Relaxed structures from a DFT study of a free-standing (0001) film of 4 cation layers cut from hexagonal (P-3m1) La2O3; indexed on a 3.9 × 3.9 × 6.1 Å cell, 2×2 cell, with 5 H2O taken up on each face per 53 Å² cell

They can include metastable forms, forms that only their symmetry keeps from distorting, and reference structures, such as a clean host or a free molecule. Many lattices were held, and may come from another functional. Learned potentials proposed many of the starting structures, and made any amorphous part.

A film (20 H, 16 La and 34 O atoms), relaxed in r2SCAN+rVV10:
70
Lattice="7.8549 0 0 3.9274 6.8025 0 0 0 29.1" pbc="T T F"
H 4.413 6.285 6.986
H 4.134 0.919 7.094
H 8.157 3.727 7.145
O 3.496 3.108 7.288
H 2.497 3.201 7.27
H 3.825 4.04 7.299
H 5.763 3.311 7.604
O 4.189 5.741 7.746
O 8.851 3.499 7.77
O 4.406 0.394 7.852
H 1.916 1.194 8.175
O 5.98 3.378 8.537
La 9.783 5.641 8.878
O 1.894 1.13 9.137
La 4.165 2.11 9.729
La 5.659 5.518 9.792
La 7.839 2.526 9.879
O 6.201 0.799 10.152
O 3.531 4.41 10.177
O 7.952 4.938 10.232
H 7.448 0.114 11.007
H 2.33 3.67 11.02
H 7.921 6.376 11.025
O 0.423 0.027 11.548
O 3.687 0.367 11.542
O 5.897 3.373 11.53
O 1.811 3.03 11.581
La 5.855 1.194 12.915
La 4.002 4.504 12.912
La 7.816 4.47 12.93
La 1.968 1.127 13.176
O 9.824 5.659 13.445
O 7.815 2.25 13.679
O 3.942 2.297 13.702
O 5.922 5.627 13.681
O 5.868 1.153 15.395
O 3.974 4.533 15.413
O 7.846 4.483 15.421
O 1.963 1.126 15.652
La 9.827 5.661 15.921
La 3.983 2.309 16.187
La 7.777 2.257 16.179
La 5.919 5.594 16.168
O 8.095 6.478 17.515
O 5.912 3.384 17.567
O 10.006 3.775 17.551
O 11.342 6.77 17.555
H 3.876 0.444 18.078
H 9.512 3.099 18.089
H 4.327 6.64 18.073
O 3.834 1.853 18.924
O 8.296 2.362 18.942
O 5.586 5.947 18.867
La 7.621 4.644 19.216
La 3.94 4.25 19.308
La 6.144 1.254 19.368
O 9.785 5.599 19.961
La 1.966 1.082 20.22
O 5.955 3.459 20.56
H 9.738 5.651 20.923
O 7.749 0.609 21.247
O 7.284 6.008 21.326
O 3.011 3.09 21.354
H 5.909 3.238 21.494
H 4.366 0.355 21.828
O 4.946 1.174 21.811
H 4.304 1.925 21.8
H 7.157 0.637 22.004
H 6.74 5.52 21.951
H 2.654 3.555 22.114

A film (20 H, 16 La and 34 O atoms), relaxed in r2SCAN+rVV10:
70
Lattice="7.8549 0 0 3.9274 6.8025 0 0 0 29.2" pbc="T T F"
H 7.667 0.579 6.997
H 1.872 2.887 7.294
H 7.431 5.042 7.329
H 4.062 0.464 7.389
H 5.465 1.21 7.421
O 4.489 1.369 7.481
H 5.9 3.274 7.702
O 7.119 0.627 7.785
O 7.379 5.848 7.853
O 9.292 3.385 7.991
H 2.224 0.756 8.255
O 6.028 3.335 8.652
La 9.751 5.58 8.938
O 2.089 0.946 9.192
La 7.867 2.152 9.693
O 3.785 4.68 9.824
La 4.063 2.363 9.903
La 6.024 5.426 9.975
O 5.851 0.719 10.372
O 8.232 4.449 10.44
H 9.537 3.666 11.118
H 11.35 6.714 11.103
H 4.421 0.003 11.156
O 0.403 0.106 11.571
O 2.207 2.958 11.576
O 3.585 0.119 11.66
O 5.742 3.42 11.656
La 5.878 1.229 13.002
La 3.969 4.49 13.024
La 7.786 4.51 13.001
La 1.969 1.121 13.245
O 9.804 5.676 13.526
O 7.839 2.279 13.731
O 3.941 2.268 13.815
O 5.899 5.629 13.785
O 5.892 1.171 15.486
O 3.952 4.527 15.49
O 7.833 4.497 15.515
O 1.952 1.129 15.727
La 9.814 5.674 16.006
La 3.978 2.302 16.273
La 7.786 2.275 16.268
La 5.901 5.6 16.255
O 10.003 3.778 17.629
O 8.082 6.495 17.594
O 11.341 6.772 17.637
O 5.897 3.396 17.661
H 3.863 0.454 18.168
H 9.508 3.109 18.175
H 4.322 6.647 18.164
O 3.824 1.857 19.018
O 8.289 2.372 19.023
O 5.579 5.958 18.962
La 7.608 4.656 19.301
La 6.137 1.264 19.449
La 3.932 4.255 19.391
O 9.777 5.609 20.038
La 1.954 1.094 20.314
O 5.949 3.467 20.647
H 9.729 5.66 21
O 7.734 0.627 21.334
O 3.003 3.102 21.441
O 7.279 6.018 21.413
H 5.9 3.243 21.58
H 4.36 0.364 21.912
O 4.94 1.183 21.898
H 4.298 1.934 21.885
H 6.74 5.526 22.04
H 7.135 0.658 22.086
H 2.651 3.57 22.203

A film (20 H, 16 La and 34 O atoms), relaxed in r2SCAN+rVV10:
70
Lattice="7.8549 0 0 3.9274 6.8025 0 0 0 29.3" pbc="T T F"
H 7.664 0.575 7.016
H 1.847 2.894 7.298
H 7.432 5.034 7.344
H 4.057 0.456 7.404
H 5.462 1.203 7.436
O 4.486 1.36 7.5
H 5.9 3.271 7.715
O 7.114 0.624 7.802
O 7.368 5.843 7.863
O 9.262 3.391 7.993
H 2.215 0.765 8.26
O 6.022 3.328 8.665
La 9.742 5.579 8.951
O 2.084 0.951 9.198
La 7.863 2.154 9.707
O 3.776 4.673 9.823
La 4.06 2.358 9.917
La 6.012 5.426 9.98
O 5.847 0.715 10.397
O 8.228 4.447 10.452
H 9.53 3.664 11.134
H 11.344 6.719 11.113
H 8.337 6.798 11.172
O 0.401 0.099 11.579
O 2.205 2.957 11.589
O 3.567 0.109 11.667
O 5.734 3.424 11.664
La 5.885 1.222 13.014
La 3.95 4.482 13.03
La 7.766 4.518 13.011
La 1.966 1.122 13.259
O 9.787 5.68 13.543
O 7.836 2.284 13.731
O 3.957 2.244 13.82
O 5.869 5.635 13.807
O 3.91 4.505 15.462
O 7.808 4.512 15.503
O 5.914 1.158 15.553
O 1.951 1.142 15.749
La 9.796 5.659 16.031
La 4 2.306 16.286
La 7.807 2.319 16.28
La 5.853 5.603 16.257
O 5.816 3.537 17.632
O 9.734 3.758 17.62
O 11.508 6.362 17.703
O 8.145 6.528 17.702
H 2.215 2.985 18.129
H 3.605 0.312 18.183
H 7.927 0.372 18.158
O 7.953 1.895 18.838
O 3.529 2.11 18.918
La 7.699 4.298 19.3
La 4.066 4.478 19.383
O 5.945 5.875 19.439
La 5.78 1.074 19.583
O 9.697 5.473 20.084
La 1.841 1.153 20.343
O 5.89 3.259 20.631
H 9.602 5.266 21.022
O 7.57 0.43 21.277
O 8.741 3.338 21.426
O 4.091 0.962 21.497
H 5.772 3.334 21.581
O 3.416 3.609 21.804
H 3.766 2.684 21.862
H 2.419 3.526 21.894
H 8.065 2.898 21.952
H 11.275 6.622 21.985
H 4.321 0.46 22.284
